Relaxed surfaces of Ni5IrTe4 (Pm)

Miller indices refer to the conventional cell with roughly a = 7.6 Å, b = 3.8 Å, c = 6.1 Å, beta = 91.0°. A slab's termination, or an adsorbate's site, needn't be the most stable one. Unless it was free, the lattice is the bulk crystal's, which may come from another functional.

A (001) slab (2 Ir, 10 Ni and 8 Te atoms), relaxed in RPBE with the first 6 atoms held:
20
Lattice="3.8896 0 0 0 7.6894 0 0 0 24.3301" pbc="T T F"
Ir 1.945 4.556 10.742
Te 0 6.476 10.735
Te 0 2.646 10.855
Ni 0 2.374 13.539
Te 1.945 4.307 13.476
Te 1.945 0.511 13.628
Te 1.945 4.429 7.113
Te 1.945 0.777 7.259
Ni 0 2.603 7.425
Ni 0 4.7 8.82
Ni 1.945 6.465 8.81
Ni 0 0.641 9.046
Ni 1.945 2.576 9.065
Ni 0 4.441 15.07
Ni 1.945 6.324 15.234
Ni 1.945 2.316 15.363
Ni 0 0.478 15.493
Ir 1.945 4.357 16.881
Te 0 6.185 17.201
Te 0 2.521 17.264

A (001) slab with H added as an adsorbate (1 H, 4 Ir, 20 Ni and 16 Te atoms), relaxed in RPBE with the first 26 atoms held:
41
Lattice="-7.7792 0 0 -3.8896 -7.6894 0 0 0 24.3301" pbc="T T F"
Te -5.834 -3.26 5.863
Te -1.945 -3.26 5.863
Te -9.724 -6.913 6.009
Te -5.834 -6.913 6.009
Ni -7.779 -5.087 6.175
Ni -3.89 -5.087 6.175
Ni -7.779 -2.989 7.57
Ni -3.89 -2.989 7.57
Ni -5.834 -1.224 7.56
Ni -1.945 -1.224 7.56
Ni -7.779 -7.048 7.796
Ni -3.89 -7.048 7.796
Ni -9.724 -5.113 7.815
Ni -5.834 -5.113 7.815
Ir -5.834 -3.133 9.492
Ir -1.945 -3.133 9.492
Te -7.779 -1.214 9.485
Te -3.89 -1.214 9.485
Te -7.779 -5.043 9.605
Te -3.89 -5.043 9.605
Te -5.834 -3.383 12.226
Te -1.945 -3.383 12.226
Ni -7.779 -5.315 12.289
Ni -3.89 -5.315 12.289
Te -9.724 -7.178 12.378
Te -5.834 -7.178 12.378
Ni -7.756 -3.246 13.837
Ni -3.913 -3.248 13.837
Ni -5.833 -1.387 13.982
Ni -1.946 -1.376 13.972
Ni -9.724 -5.367 14.09
Ni -5.834 -5.355 14.108
Ni -7.781 -7.219 14.196
Ni -3.888 -7.221 14.196
Ir -1.945 -3.345 15.624
Ir -5.834 -3.339 15.734
Te -7.806 -1.485 15.91
Te -3.862 -1.485 15.91
Te -7.803 -5.197 15.979
Te -3.866 -5.198 15.98
H -5.834 -3.326 17.334

A (001) slab with H added as an adsorbate (1 H, 4 Ir, 20 Ni and 16 Te atoms), relaxed in RPBE with the first 26 atoms held:
41
Lattice="-7.7792 0 0 -3.8896 -7.6894 0 0 0 24.3301" pbc="T T F"
Te -7.779 -5.169 5.816
Te -3.89 -5.169 5.816
Te -7.779 -1.505 5.879
Te -3.89 -1.505 5.879
Ir -5.834 -3.332 6.199
Ir -1.945 -3.332 6.199
Ni -7.779 -7.211 7.587
Ni -3.89 -7.211 7.587
Ni -9.724 -5.373 7.717
Ni -5.834 -5.373 7.717
Ni -5.834 -1.366 7.846
Ni -1.945 -1.366 7.846
Ni -7.779 -3.248 8.01
Ni -3.89 -3.248 8.01
Te -9.724 -7.178 9.452
Te -5.834 -7.178 9.452
Ni -7.779 -5.315 9.542
Ni -3.89 -5.315 9.542
Te -5.834 -3.383 9.605
Te -1.945 -3.383 9.605
Te -7.779 -5.043 12.226
Te -3.89 -5.043 12.226
Ir -5.834 -3.133 12.338
Ir -1.945 -3.133 12.338
Te -7.779 -1.214 12.345
Te -3.89 -1.214 12.345
Ni -3.881 -7.001 14.011
Ni -9.661 -5.148 14.004
Ni -5.855 -5.144 14.008
Ni -7.758 -3.13 14.253
Ni -5.99 -1.248 14.301
Ni -7.694 -7.449 14.402
Ni -3.842 -2.694 14.407
Ni -1.719 -1.268 14.491
H -3.345 -1.231 15.062
Ni -3.848 -4.966 15.571
Ni -7.742 -5.225 15.667
Te -9.768 -6.931 15.856
Te -5.669 -6.838 15.948
Te -5.836 -3.291 15.979
Te -1.829 -3.389 16.058
